Relaxed point defects in Ge3SSe2 (P3m1)

Each is one defect in a periodic cell, named by the atoms that it adds and removes. Nearby atoms may have rearranged, and its site needn't be the most stable one. Unless it was free, the lattice is the bulk crystal's, which may come from another functional.

One S vacancy (Ge27S8Se18, charge +2), loosely relaxed in r2SCAN+rVV10:
53
Lattice="-11.578 0 0 -5.789 -10.0268 0 -5.789 3.3423 10.2841" pbc="T T T"
Ge -11.557 -6.652 0.008
S -9.672 -1.168 1.128
S -1.921 -1.158 1.116
S -5.782 -1.123 1.091
S -13.45 -7.662 1.166
S -9.694 -7.67 1.171
S -7.769 -4.397 1.207
S -3.817 -4.411 1.186
S -11.592 -4.365 1.323
Ge -11.577 -8.914 3.236
Ge -11.572 -2.273 3.224
Ge -7.743 -2.288 3.16
Ge -3.827 -2.3 3.164
Ge -15.459 -8.895 3.328
Ge -7.685 -8.892 3.327
Ge -5.796 -5.723 3.305
Ge -13.482 -5.574 3.275
Ge -9.663 -5.579 3.27
Se -5.802 -3.434 4.45
Se -11.585 -6.652 4.64
Se -13.524 -3.292 4.613
Se -9.656 -3.297 4.603
Se -7.746 0.024 4.606
Se -3.841 0.028 4.583
Se -11.584 0.048 4.725
Se -15.421 -6.626 4.771
Se -7.757 -6.626 4.769
Ge -15.416 -4.538 6.711
Ge -11.56 -4.525 6.676
Ge -7.726 -4.545 6.725
Ge -13.446 -1.108 6.748
Ge -17.367 -7.801 6.795
Ge -13.54 -7.815 6.787
Ge -9.686 -1.108 6.76
Ge -15.399 2.198 6.786
Ge -17.351 -1.171 7.025
Se -11.587 -2.182 8.047
Se -13.523 -5.551 8.069
Se -9.652 -5.555 8.071
Se -17.383 -5.525 8.139
Se -13.51 1.184 8.197
Se -9.672 1.182 8.194
Se -15.33 -2.218 8.275
Se -7.827 -2.206 8.28
Se -5.804 1.217 8.291
Ge -11.547 -0.077 10.213
Ge -17.351 3.083 10.209
Ge -13.445 3.228 10.154
Ge -9.636 3.235 10.154
Ge -21.026 -3.283 10.273
Ge -13.689 -3.256 10.273
Ge -19.258 -0.047 10.28
Ge -15.443 -0.04 10.282

One S vacancy (Ge27S8Se18, charge -2), loosely relaxed in r2SCAN+rVV10:
53
Lattice="-11.578 0 0 -5.789 -10.0268 0 -5.789 3.3423 10.2841" pbc="T T T"
Ge -7.745 -0.172 -0.001
Ge -5.772 -3.41 0.05
Ge -13.493 -3.272 0.077
Ge -9.643 -3.274 0.082
S -13.462 -7.934 1.135
S -9.7 -7.94 1.122
S -5.799 -1.192 1.217
S -1.988 -1.141 1.248
S -7.768 -4.306 1.293
S -3.829 -4.283 1.301
S -11.606 -4.236 1.347
S -9.56 -1.164 1.303
Ge -5.782 -7.538 1.443
Ge -15.6 -8.938 3.149
Ge -7.532 -8.947 3.115
Ge -9.646 -5.653 3.146
Ge -11.551 -2.334 3.128
Ge -7.754 -2.295 3.067
Ge -3.804 -2.306 3.097
Ge -13.474 -5.643 3.154
Ge -17.345 -5.769 3.271
Ge -5.779 1.012 3.29
Se -11.583 -6.692 4.542
Se -7.71 -6.719 4.528
Se -5.781 -3.516 4.499
Se -13.49 -3.395 4.535
Se -9.668 -3.403 4.522
Se -15.449 -6.713 4.565
Se -11.59 0.069 4.687
Se -7.727 0.071 4.685
Se -3.871 0.092 4.702
Ge -5.776 -1.208 6.559
Ge -13.518 -1.225 6.676
Ge -9.613 -1.238 6.658
Ge -11.577 2.111 6.721
Ge -7.7 2.081 6.657
Ge -3.88 2.097 6.687
Ge -15.402 -4.511 6.811
Ge -7.766 -4.534 6.819
Ge -11.577 -4.512 6.861
Se -15.457 -2.218 8.031
Se -7.711 -2.234 8.011
Se -5.805 1.015 7.976
Se -9.664 1.05 8.034
Se -11.593 -2.245 8.108
Se -13.532 1.065 8.054
Se -17.387 -5.494 8.234
Se -13.465 -5.522 8.304
Se -9.719 -5.508 8.32
Ge -17.345 -3.598 10.178
Ge -21.187 -3.503 10.25
Ge -13.5 -3.51 10.211
Ge -9.581 3.173 10.261

One S vacancy (Ge27S8Se18, charge -3, atomic moments summing to 0.6 μB), loosely relaxed in r2SCAN+rVV10:
53
Lattice="-11.578 0 0 -5.789 -10.0268 0 -5.789 3.3423 10.2841" pbc="T T T"
Ge -5.777 -3.372 0.117
Ge -9.619 -3.253 0.094
Ge -1.949 -3.241 0.083
S -13.455 -7.994 1.122
S -9.708 -7.995 1.106
S -9.556 -1.151 1.212
S -1.996 -1.121 1.158
Ge -5.778 -7.837 1.308
S -5.803 -1.183 1.274
S -7.729 -4.244 1.385
S -3.874 -4.223 1.37
S -11.604 -4.108 1.38
Ge -5.777 -5.884 2.967
Ge -7.522 -8.933 3.138
Ge -13.493 -5.67 3.14
Ge -9.627 -5.675 3.13
Ge -11.56 -2.358 3.11
Ge -15.601 -8.929 3.169
Ge -7.668 -2.325 3.159
Ge -3.885 -2.324 3.213
Ge -5.78 1.03 3.352
Se -15.461 -6.691 4.471
Se -7.709 -6.701 4.458
Se -13.492 -3.427 4.523
Se -9.681 -3.424 4.5
Se -11.59 -6.669 4.568
Se -5.781 -3.333 4.64
Se -7.724 0.114 4.76
Se -3.881 0.126 4.78
Se -11.588 0.155 4.752
Ge -5.768 -1.234 6.462
Ge -13.507 -1.257 6.673
Ge -9.616 -1.255 6.67
Ge -11.571 2.095 6.67
Ge -7.66 2.064 6.668
Ge -3.895 2.086 6.705
Ge -15.437 -4.484 6.791
Ge -7.733 -4.483 6.812
Ge -11.573 -4.5 6.921
Se -15.449 -2.221 7.984
Se -7.714 -2.219 7.997
Se -13.51 1.039 8.023
Se -9.675 1.042 8.018
Se -5.792 1.078 8.031
Se -17.385 -5.429 8.248
Se -11.589 -2.242 8.157
Se -13.529 -5.472 8.299
Se -9.658 -5.463 8.323
Ge -21.191 -3.59 10.227
Ge -17.348 -3.641 10.185
Ge -13.497 -3.608 10.194
Ge -9.596 3.134 10.241
Ge -13.527 3.128 10.27

One Se vacancy (Ge27S9Se17, charge +2), loosely relaxed in r2SCAN+rVV10:
53
Lattice="-11.578 0 0 -5.789 -10.0268 0 -5.789 3.3423 10.2841" pbc="T T T"
Ge -11.554 -6.767 0.269
S -5.793 -7.673 1.113
S -9.644 -1.134 1.106
S -1.947 -1.134 1.106
S -7.72 -4.387 1.23
S -3.876 -4.397 1.235
S -5.802 -1.127 1.168
S -9.534 -7.765 1.375
S -13.631 -7.739 1.382
S -11.604 -4.31 1.398
Ge -15.28 -8.839 3.116
Ge -7.847 -8.834 3.117
Ge -11.577 -2.463 3.116
Ge -5.777 -5.591 3.231
Ge -7.703 -2.27 3.188
Ge -3.852 -2.264 3.191
Ge -11.568 -8.935 3.28
Ge -13.512 -5.594 3.303
Ge -9.631 -5.591 3.301
Se -15.455 -6.684 4.611
Se -7.718 -6.675 4.616
Se -13.5 -3.303 4.599
Se -9.676 -3.311 4.598
Se -5.796 -3.285 4.594
Se -7.741 0.064 4.556
Se -3.83 0.058 4.555
Se -11.586 -6.653 4.693
Ge -15.408 -4.537 6.69
Ge -11.57 -4.512 6.726
Ge -7.732 -4.531 6.685
Ge -5.782 -1.136 6.743
Ge -13.494 -7.814 6.784
Ge -9.658 -7.814 6.785
Ge -13.475 -1.114 6.817
Ge -9.656 -1.128 6.818
Ge -11.581 2.109 6.848
Se -17.38 -5.624 8.031
Se -13.522 -5.536 8.109
Se -9.66 -5.541 8.102
Se -15.423 -2.211 8.092
Se -7.736 -2.217 8.115
Se -11.585 -2.213 8.196
Se -5.801 1.172 8.158
Se -13.552 1.186 8.288
Se -9.63 1.179 8.28
Ge -13.423 -3.32 10.237
Ge -9.698 -3.311 10.249
Ge -13.496 3.186 10.206
Ge -9.619 3.184 10.19
Ge -5.757 3.235 10.156
Ge -15.372 -0.054 10.263
Ge -11.563 -0.043 10.264
Ge -7.757 -0.049 10.267

One Se vacancy (Ge27S9Se17, charge -2), relaxed in r2SCAN+rVV10:
53
Lattice="-11.578 0 0 -5.789 -10.0268 0 -5.789 3.3423 10.2841" pbc="T T T"
Ge -3.861 -0.198 0.181
S -9.704 -7.964 0.849
S -13.548 -7.81 1.04
S -5.845 -7.756 1.103
S -7.851 -4.644 1.112
S -3.865 -4.597 1.068
S -11.568 -4.528 1.141
S -9.713 -0.839 1.262
S -1.956 -0.863 1.408
S -5.831 -0.806 1.411
Ge -15.478 -8.957 3.138
Ge -11.607 -8.981 3.147
Ge -11.604 -2.273 3.108
Ge -7.742 -2.289 3.108
Ge -7.704 -8.975 3.172
Ge -3.87 -2.311 3.192
Ge -13.502 -5.569 3.315
Ge -5.821 -5.584 3.341
Ge -9.711 -5.519 3.309
Se -7.762 -0.042 4.443
Se -9.669 -3.233 4.522
Se -11.604 -0.023 4.481
Se -3.903 -0.037 4.542
Se -13.543 -3.277 4.558
Se -5.842 -3.266 4.582
Se -15.483 -6.577 4.715
Se -11.632 -6.466 4.843
Se -7.743 -6.536 4.766
Ge -11.56 -4.576 6.618
Ge -7.723 -4.603 6.636
Ge -15.522 -4.557 6.684
Ge -13.516 -0.967 6.816
Ge -5.825 -1.031 6.809
Ge -15.395 2.107 6.76
Ge -7.886 2.151 6.877
Ge -9.639 -0.652 7.302
Se -13.509 -5.557 7.991
Se -17.446 -5.492 8.042
Se -9.686 -5.615 8.068
Se -13.501 1.16 8.054
Se -15.505 -2.111 8.159
Se -7.812 -2.1 8.23
Se -5.838 1.149 8.158
Se -11.562 -1.991 8.264
Ge -9.975 1.655 8.344
Ge -17.405 -3.475 10.029
Ge -7.862 -0.132 10.026
Ge -9.66 -3.456 10.144
Ge -13.501 -3.369 10.13
Ge -11.376 -0.118 10.05
Ge -15.486 -0.215 10.204
Ge -19.323 -6.684 10.25
Ge -11.588 -6.649 10.275

One Se vacancy (Ge27S9Se17, charge -3, atomic moments summing to 0.6 μB), relaxed in r2SCAN+rVV10:
53
Lattice="-11.578 0 0 -5.789 -10.0268 0 -5.789 3.3423 10.2841" pbc="T T T"
Ge -3.885 -6.705 0.001
Ge -7.79 -6.634 0.014
S -5.843 -1.159 1.059
S -1.963 -1.163 1.087
S -9.673 -1.105 1.12
S -13.594 -7.634 1.24
S -9.719 -7.558 1.246
S -11.556 -4.41 1.174
S -7.794 -4.431 1.16
S -3.944 -4.351 1.201
S -5.822 -7.636 1.261
Ge -9.71 -5.571 2.99
Ge -5.821 -5.659 3.138
Ge -13.535 -5.611 3.128
Ge -15.475 -8.928 3.198
Ge -11.618 -8.895 3.218
Ge -7.743 -8.895 3.216
Ge -11.613 -2.197 3.287
Ge -7.781 -2.237 3.293
Ge -3.894 -2.215 3.335
Se -15.495 -6.679 4.529
Se -11.648 -6.659 4.474
Se -7.738 -6.674 4.488
Se -9.703 -3.266 4.604
Se -11.621 0.101 4.596
Se -7.765 0.074 4.622
Se -5.836 -3.258 4.695
Se -13.568 -3.231 4.679
Se -3.917 0.122 4.65
Ge -5.835 -1.163 6.724
Ge -21.175 -7.801 6.815
Ge -19.269 -4.511 6.795
Ge -15.523 -4.537 6.797
Ge -11.613 -4.474 6.769
Ge -13.537 -1.072 6.779
Ge -9.705 -1.003 6.812
Ge -7.815 2.211 6.854
Se -17.396 -5.534 8.106
Se -15.486 -2.191 8.113
Se -11.653 -2.189 8.094
Se -7.765 -2.203 8.071
Se -13.506 1.215 8.148
Se -13.542 -5.495 8.157
Se -9.698 -5.469 8.193
Se -5.802 1.206 8.173
Ge -9.523 1.039 8.36
Ge -9.705 3.039 10.012
Ge -11.452 0.042 10.077
Ge -13.494 3.17 10.122
Ge -15.438 -0.076 10.177
Ge -7.902 0.014 10.183
Ge -17.373 3.188 10.194
Ge -17.371 -3.306 10.262

One Ge vacancy (Ge26S9Se18, charge -2), loosely relaxed in r2SCAN+rVV10:
53
Lattice="-11.578 0 0 -5.789 -10.0268 0 -5.789 3.3423 10.2841" pbc="T T T"
Ge -11.563 -6.754 0
Ge -15.478 -6.742 0.021
Ge -7.648 -6.744 0.012
Ge -13.503 -3.301 0.029
Ge -9.623 -3.298 0.035
Ge -7.74 -0.123 0.047
Ge -3.805 -0.119 0.029
S -13.509 -7.745 1.229
S -9.681 -7.743 1.222
S -5.786 -7.607 1.245
S -11.599 -4.358 1.219
S -7.732 -4.426 1.196
S -3.858 -4.428 1.185
S -9.519 -1.166 1.316
S -5.8 -1.143 1.263
S -2.052 -1.144 1.284
Ge -15.446 -8.978 3.185
Ge -7.7 -8.98 3.188
Ge -13.5 -5.609 3.235
Ge -9.643 -5.607 3.24
Ge -5.783 -5.607 3.201
Ge -11.564 -2.245 3.195
Ge -7.719 -2.242 3.177
Ge -3.845 -2.249 3.193
Ge -5.784 1.058 3.261
Se -15.441 -6.672 4.585
Se -11.59 -6.664 4.645
Se -7.739 -6.664 4.59
Se -13.488 -3.308 4.603
Se -9.691 -3.305 4.603
Se -7.745 0.034 4.615
Se -3.849 0.042 4.62
Se -11.594 0.052 4.6
Se -5.782 -3.321 4.689
Ge -9.658 -7.819 6.747
Ge -15.446 -4.484 6.711
Ge -11.57 -4.524 6.743
Ge -7.702 -4.483 6.72
Ge -5.793 -1.112 6.748
Ge -17.369 -7.81 6.791
Ge -13.496 -7.815 6.757
Ge -13.508 -1.158 6.783
Ge -9.637 -1.156 6.787
Se -13.486 -5.565 8.124
Se -9.693 -5.564 8.114
Se -17.387 -5.513 8.139
Se -15.444 -2.184 8.118
Se -7.743 -2.168 8.134
Se -5.796 1.193 8.107
Se -11.592 -2.198 8.172
Se -13.516 1.161 8.156
Se -9.679 1.165 8.162
Ge -11.561 -0.079 10.26

One interstitial S atom (Ge27S10Se18, charge -2), relaxed in r2SCAN+rVV10:
55
Lattice="-11.578 0 0 -5.789 -10.0268 0 -5.789 3.3423 10.2841" pbc="T T T"
Ge -15.421 -6.71 0.07
Ge -11.628 -6.654 0.095
Ge -7.777 -0.362 0.345
S -7.802 -4.229 0.809
S -3.862 -4.469 0.976
S -10.067 -1.25 0.973
S -1.918 -1.2 1.027
S -5.3 -0.966 1.012
S -11.701 -4.428 1.069
S -5.832 -7.402 1.425
S -13.543 -7.446 1.466
S -9.693 -7.36 1.453
S -7.677 -1.072 2.667
Ge -5.826 0.567 2.853
Ge -7.703 -9.006 3.095
Ge -5.815 -5.696 3.105
Ge -9.665 -5.661 3.184
Ge -13.483 -5.583 3.244
Ge -7.644 -3.352 3.315
Ge -15.363 -2.334 3.423
Ge -11.559 -2.194 3.432
Ge -9.485 0.975 3.434
Se -7.749 -6.778 4.496
Se -15.498 -6.628 4.545
Se -3.869 -0.005 4.467
Se -11.583 -6.556 4.645
Se -11.625 0.095 4.635
Se -13.489 -3.17 4.944
Se -9.697 -2.986 4.945
Se -5.636 -3.125 5.008
Se -7.786 0.363 5.249
Ge -11.513 -4.521 6.602
Ge -13.555 -7.65 6.692
Ge -7.683 -4.54 6.688
Ge -5.763 -1.186 6.672
Ge -9.551 -1.035 6.679
Ge -9.66 -7.759 6.786
Ge -15.352 -4.484 6.78
Ge -13.501 -1.127 6.826
Ge -17.391 -7.705 6.857
Se -9.586 -5.551 8.05
Se -17.439 -5.499 8.129
Se -7.709 -2.222 8.055
Se -13.377 -5.234 8.2
Se -15.466 -2.213 8.159
Se -11.613 -2.09 8.241
Se -5.89 1.397 8.155
Se -13.563 1.31 8.284
Se -9.65 1.463 8.255
Ge -11.515 -0.133 9.951
Ge -15.591 -0.035 10.014
Ge -5.917 3.195 10.047
Ge -15.194 -6.665 10.082
Ge -7.733 -0.123 10.065
Ge -13.508 -3.267 10.206

One interstitial Se atom (Ge27S9Se19, charge -2), relaxed in r2SCAN+rVV10:
55
Lattice="-11.578 0 0 -5.789 -10.0268 0 -5.789 3.3423 10.2841" pbc="T T T"
Ge -5.813 -9.991 0.016
Ge -5.217 -3.243 0.025
Ge -7.618 -0.254 0.002
Ge -9.463 -9.975 0.104
Ge -9.591 -3.268 0.104
Se -2.664 -2.699 0.246
Ge -13.585 -4.957 0.767
S -5.634 -7.765 0.903
S -13.493 -8.123 0.966
S -9.774 -7.704 0.97
S -7.783 -4.203 1.336
S -9.667 -0.975 1.293
S -5.683 -0.927 1.383
S -11.281 -4.233 1.527
S -1.837 -0.233 1.657
S -4.443 -4.655 1.776
Ge -3.849 -2.543 2.902
Ge -11.552 -2.32 3.049
Ge -11.526 -8.908 3.212
Ge -15.432 -8.841 3.243
Ge -7.709 -8.535 3.234
Ge -9.607 -5.521 3.243
Ge -7.707 -2.345 3.158
Ge -6.047 -5.631 3.327
Ge -13.49 -5.627 3.39
Se -13.513 -3.382 4.458
Se -3.774 0.196 4.53
Se -15.498 -6.558 4.618
Se -5.867 -3.374 4.593
Se -9.685 -3.282 4.578
Se -7.727 0.145 4.645
Se -11.667 0.264 4.576
Se -11.585 -6.563 4.671
Se -7.947 -6.42 5.155
Ge -17.485 -7.866 6.421
Ge -3.862 2.045 6.528
Ge -13.496 -7.863 6.587
Ge -9.618 -1.048 6.607
Ge -7.709 -4.404 6.668
Ge -13.488 -1.177 6.701
Ge -5.828 -1.017 6.706
Ge -15.454 -4.379 6.831
Ge -11.555 -4.385 6.838
Se -9.773 1.231 7.737
Se -13.503 1.036 7.892
Se -7.74 -1.957 7.984
Se -5.914 1.132 8.048
Se -15.456 -2.112 8.136
Se -17.391 -5.436 8.172
Se -13.53 -5.374 8.238
Se -9.673 -5.447 8.178
Se -11.556 -2.076 8.159
Ge -21.1 -3.645 9.979
Ge -17.443 -3.598 9.997
Ge -13.464 -3.373 10.103

One interstitial Ge atom (Ge28S9Se18, charge +2), relaxed in r2SCAN+rVV10:
55
Lattice="-11.578 0 0 -5.789 -10.0268 0 -5.789 3.3423 10.2841" pbc="T T T"
Ge -11.51 -6.686 0.106
Ge -7.797 -6.644 0.098
Ge -15.53 -8.388 0.861
S -3.859 -4.448 1.036
S -9.637 -1.497 1.098
S -5.818 -1.191 1.111
S -1.898 -1.176 1.121
S -11.583 -4.445 1.203
S -7.733 -4.423 1.229
S -9.655 -7.563 1.422
S -13.208 -7.591 1.594
S -6.141 -7.543 1.618
Ge -11.578 -8.87 3.173
Ge -7.722 -8.91 3.198
Ge -13.438 -5.66 3.155
Ge -5.832 -5.636 3.201
Ge -9.632 -5.611 3.253
Ge -11.586 -2.278 3.317
Ge -7.702 -2.265 3.312
Ge -3.853 -2.184 3.387
Ge -9.639 1.042 3.425
Se -15.441 -6.745 4.494
Se -11.564 -6.674 4.642
Se -7.735 -6.678 4.646
Se -11.612 0.064 4.592
Se -7.686 0.072 4.594
Se -13.533 -3.23 4.751
Se -9.659 -3.21 4.752
Se -5.788 -3.211 4.757
Se -3.862 -0.026 4.843
Ge -13.611 -1.174 6.582
Ge -5.671 -1.184 6.579
Ge -11.572 -4.528 6.683
Ge -7.705 -4.544 6.7
Ge -9.631 -1.159 6.722
Ge -3.857 2.173 6.731
Ge -17.372 -7.775 6.838
Ge -13.503 -7.764 6.831
Ge -15.424 -4.583 6.76
Se -9.662 -5.589 7.945
Se -15.448 -2.275 7.968
Se -17.405 -5.548 8.16
Se -13.49 -5.543 8.17
Se -11.545 -2.24 8.151
Se -7.737 -2.219 8.155
Se -13.526 1.184 8.206
Se -5.799 1.182 8.195
Se -9.66 1.241 8.258
Ge -9.652 -2.855 9.747
Ge -15.423 -0.221 10.225
Ge -19.209 -0.052 10.174
Ge -11.624 -0.038 10.181
Ge -17.264 2.964 10.194
Ge -13.533 2.992 10.18
Ge -9.598 3.169 10.189

One interstitial Ge atom (Ge28S9Se18, charge +1, atomic moments summing to 0.6 μB), loosely relaxed in r2SCAN+rVV10:
55
Lattice="-11.578 0 0 -5.789 -10.0268 0 -5.789 3.3423 10.2841" pbc="T T T"
Ge -11.477 -6.685 0.111
Ge -7.818 -6.638 0.112
Ge -15.472 -8.365 0.875
S -3.854 -4.417 1.073
S -9.646 -1.504 1.053
S -5.821 -1.168 1.117
S -1.892 -1.164 1.127
S -11.59 -4.431 1.248
S -7.712 -4.407 1.288
S -9.655 -7.583 1.459
S -13.17 -7.587 1.588
S -6.152 -7.56 1.583
Ge -11.564 -8.894 3.193
Ge -7.721 -8.924 3.197
Ge -13.443 -5.66 3.186
Ge -5.827 -5.648 3.211
Ge -9.632 -5.615 3.274
Ge -11.578 -2.266 3.29
Ge -7.713 -2.251 3.289
Ge -3.861 -2.213 3.323
Ge -9.644 1.068 3.422
Se -15.437 -6.739 4.554
Se -11.616 0.07 4.619
Se -7.694 0.076 4.622
Se -11.558 -6.67 4.661
Se -7.736 -6.67 4.658
Se -13.53 -3.232 4.708
Se -9.659 -3.207 4.733
Se -5.787 -3.227 4.712
Se -3.858 -0.049 4.812
Ge -5.716 -1.172 6.548
Ge -13.562 -1.175 6.57
Ge -15.441 -4.581 6.72
Ge -7.706 -4.552 6.691
Ge -11.589 -4.53 6.677
Ge -9.637 -1.166 6.739
Ge -3.866 2.141 6.727
Ge -17.379 -7.804 6.827
Ge -13.5 -7.781 6.833
Se -9.664 -5.593 7.939
Se -15.457 -2.266 7.889
Se -17.41 -5.558 8.139
Se -11.558 -2.239 8.149
Se -13.501 -5.538 8.153
Se -7.746 -2.22 8.162
Se -13.538 1.181 8.21
Se -5.788 1.178 8.206
Se -9.66 1.239 8.263
Ge -9.649 -2.851 9.787
Ge -15.416 -0.267 10.238
Ge -19.202 -0.047 10.203
Ge -11.624 -0.033 10.213
Ge -17.253 3.021 10.167
Ge -13.566 3.021 10.16
Ge -9.605 3.162 10.202

S in place of one Ge atom (Ge26S10Se18, charge +2), loosely relaxed in r2SCAN+rVV10:
54
Lattice="-11.578 0 0 -5.789 -10.0268 0 -5.789 3.3423 10.2841" pbc="T T T"
Ge -13.507 -3.37 0.013
Ge -3.856 -0.065 0.016
S -13.468 -7.772 1.144
S -5.779 -7.766 1.145
S -7.621 -4.378 1.12
S -9.69 -7.792 1.163
S -3.897 -4.414 1.205
S -11.682 -4.303 1.199
S -9.636 -1.062 1.181
S -5.805 -1.053 1.269
S -1.946 -1.026 1.265
Ge -7.741 -8.974 3.225
Ge -11.598 -2.307 3.221
Ge -7.719 -2.252 3.24
Ge -3.857 -2.282 3.232
Ge -5.785 1.034 3.207
Ge -15.459 -8.936 3.256
Ge -13.542 -5.608 3.257
Ge -9.617 -5.613 3.307
Ge -5.796 -5.624 3.289
Se -11.583 -6.639 4.627
Se -13.503 -3.32 4.625
Se -5.809 -3.326 4.601
Se -11.623 -0.037 4.56
Se -7.744 0.028 4.598
Se -3.854 0.004 4.601
Se -15.458 -6.663 4.668
Se -7.75 -6.675 4.672
Se -9.695 -3.28 4.663
Ge -13.444 -7.738 6.662
Ge -9.637 -1.233 6.699
Ge -5.798 -1.12 6.725
Ge -9.651 -7.807 6.753
Ge -19.241 -4.517 6.836
Ge -15.494 -4.475 6.835
Ge -11.579 -4.473 6.758
Ge -13.53 -1.118 6.794
S -11.376 1.894 7.061
Se -9.604 1.162 8.044
Se -5.844 1.198 8.033
Se -13.538 -5.534 8.123
Se -11.586 -2.188 8.126
Se -7.751 -2.171 8.109
Se -15.474 -2.138 8.149
Se -9.656 -5.537 8.161
Se -13.631 1.128 8.194
Se -17.377 -5.332 8.394
Ge -17.351 -3.459 10.221
Ge -21.203 -3.395 10.216
Ge -13.445 -3.407 10.214
Ge -15.344 -0.019 10.227
Ge -17.338 3.296 10.249
Ge -11.527 -0.031 10.267
Ge -13.48 3.278 10.252

S in place of one Ge atom (Ge26S10Se18, charge +1, atomic moments summing to 0.7 μB), loosely relaxed in r2SCAN+rVV10:
54
Lattice="-11.578 0 0 -5.789 -10.0268 0 -5.789 3.3423 10.2841" pbc="T T T"
Ge -13.5 -3.373 0.019
Ge -5.75 -3.386 0.005
Ge -3.866 -0.041 0
S -13.512 -7.776 1.15
S -7.648 -4.381 1.144
S -9.657 -7.797 1.151
S -5.799 -7.777 1.155
S -3.902 -4.419 1.21
S -11.663 -4.275 1.185
S -9.641 -1.052 1.202
S -5.806 -1.023 1.277
S -1.956 -1.019 1.261
Ge -15.448 -8.955 3.211
Ge -7.724 -8.99 3.177
Ge -11.579 -2.296 3.206
Ge -5.781 1.035 3.203
Ge -13.542 -5.604 3.262
Ge -9.611 -5.608 3.301
Ge -5.798 -5.631 3.311
Ge -7.715 -2.257 3.26
Ge -3.859 -2.277 3.253
Se -11.608 -0.033 4.49
Se -11.583 -6.63 4.635
Se -13.516 -3.308 4.632
Se -5.808 -3.328 4.63
Se -7.733 0.03 4.599
Se -3.872 0.013 4.6
Se -15.459 -6.67 4.663
Se -7.747 -6.674 4.674
Se -9.666 -3.296 4.661
Ge -13.453 -7.743 6.681
Ge -9.626 -1.205 6.706
Ge -5.788 -1.137 6.715
Ge -9.647 -7.797 6.75
Ge -19.246 -4.501 6.839
Ge -15.494 -4.475 6.837
Ge -11.576 -4.459 6.779
Ge -13.511 -1.122 6.764
S -11.42 1.791 7.083
Se -5.833 1.197 8.025
Se -13.533 -5.518 8.143
Se -11.583 -2.165 8.137
Se -7.746 -2.172 8.116
Se -15.456 -2.144 8.13
Se -9.582 1.14 8.07
Se -9.665 -5.528 8.169
Se -13.615 1.133 8.174
Se -17.386 -5.339 8.361
Ge -17.355 -3.466 10.174
Ge -21.205 -3.411 10.222
Ge -13.466 -3.419 10.213
Ge -15.373 -0.013 10.253
Ge -17.348 3.297 10.263
Ge -13.469 3.302 10.257

Se in place of one Ge atom (Ge26S9Se19, charge +2), relaxed in r2SCAN+rVV10:
54
Lattice="-11.578 0 0 -5.789 -10.0268 0 -5.789 3.3423 10.2841" pbc="T T T"
Ge -13.517 -3.376 0.01
Ge -3.85 -0.059 0.011
S -5.782 -7.761 1.143
S -7.652 -4.373 1.139
S -13.479 -7.771 1.158
S -9.688 -7.78 1.175
S -3.896 -4.402 1.195
S -11.656 -4.311 1.21
S -9.648 -1.074 1.185
S -1.942 -1.051 1.238
S -5.804 -1.051 1.268
Ge -7.738 -8.969 3.221
Ge -11.588 -2.317 3.249
Ge -7.711 -2.252 3.243
Ge -3.856 -2.277 3.233
Ge -5.782 1.033 3.203
Ge -15.446 -8.94 3.256
Ge -13.532 -5.615 3.265
Ge -9.613 -5.62 3.294
Ge -5.789 -5.619 3.268
Se -11.58 -6.639 4.615
Se -13.507 -3.324 4.635
Se -5.804 -3.321 4.605
Se -11.619 -0.039 4.575
Se -7.74 0.037 4.613
Se -3.856 0.016 4.606
Se -15.46 -6.665 4.659
Se -7.73 -6.679 4.652
Se -9.685 -3.293 4.663
Ge -9.671 -7.792 6.725
Ge -13.437 -7.748 6.673
Ge -9.624 -1.231 6.696
Ge -5.789 -1.129 6.72
Ge -19.251 -4.496 6.835
Ge -15.478 -4.472 6.837
Ge -11.578 -4.467 6.77
Ge -13.534 -1.165 6.77
Se -11.464 1.947 6.987
Se -5.82 1.196 8.036
Se -13.536 -5.522 8.143
Se -15.47 -2.152 8.144
Se -11.586 -2.183 8.13
Se -7.74 -2.168 8.114
Se -9.555 1.149 8.075
Se -9.654 -5.525 8.163
Se -13.648 1.122 8.167
Se -17.381 -5.328 8.397
Ge -13.448 -3.407 10.211
Ge -9.636 -3.4 10.21
Ge -17.339 3.287 10.243
Ge -17.354 -3.452 10.251
Ge -15.372 -0.028 10.254
Ge -11.542 -0.032 10.27
Ge -13.485 3.279 10.265

Se in place of one Ge atom (Ge26S9Se19, charge +1, atomic moments summing to 0.7 μB), relaxed in r2SCAN+rVV10:
54
Lattice="-11.578 0 0 -5.789 -10.0268 0 -5.789 3.3423 10.2841" pbc="T T T"
Ge -13.507 -3.367 0.018
Ge -9.613 -3.361 0
Ge -5.762 -3.388 0.007
S -13.516 -7.769 1.164
S -9.661 -7.776 1.169
S -5.794 -7.765 1.156
S -7.675 -4.378 1.163
S -3.897 -4.402 1.199
S -11.635 -4.266 1.201
S -9.652 -1.066 1.203
S -1.953 -1.04 1.23
S -5.805 -1.028 1.263
Ge -15.442 -8.961 3.193
Ge -7.725 -8.98 3.163
Ge -11.571 -2.332 3.21
Ge -5.781 1.04 3.209
Ge -13.541 -5.629 3.269
Ge -9.602 -5.622 3.29
Ge -5.791 -5.628 3.295
Ge -7.711 -2.254 3.263
Ge -3.858 -2.275 3.253
Se -11.61 -0.05 4.451
Se -11.58 -6.633 4.628
Se -13.52 -3.319 4.639
Se -5.802 -3.32 4.631
Se -7.736 0.037 4.606
Se -3.868 0.023 4.6
Se -15.465 -6.686 4.655
Se -7.723 -6.683 4.658
Se -9.657 -3.302 4.666
Ge -13.449 -7.751 6.709
Ge -9.662 -7.777 6.728
Ge -13.514 -1.163 6.741
Ge -9.621 -1.189 6.715
Ge -5.78 -1.137 6.711
Ge -19.25 -4.49 6.837
Ge -15.487 -4.483 6.842
Ge -11.574 -4.454 6.781
Se -11.505 1.825 6.993
Se -5.804 1.2 8.043
Se -15.451 -2.159 8.119
Se -11.587 -2.164 8.14
Se -7.737 -2.167 8.113
Se -9.538 1.136 8.142
Se -13.528 -5.507 8.158
Se -9.66 -5.515 8.166
Se -13.631 1.123 8.174
Se -17.389 -5.327 8.39
Ge -17.356 -3.462 10.2
Ge -21.207 -3.404 10.221
Ge -13.467 -3.403 10.221
Ge -17.348 3.294 10.256
Ge -13.474 3.298 10.265
Ge -9.654 3.308 10.275
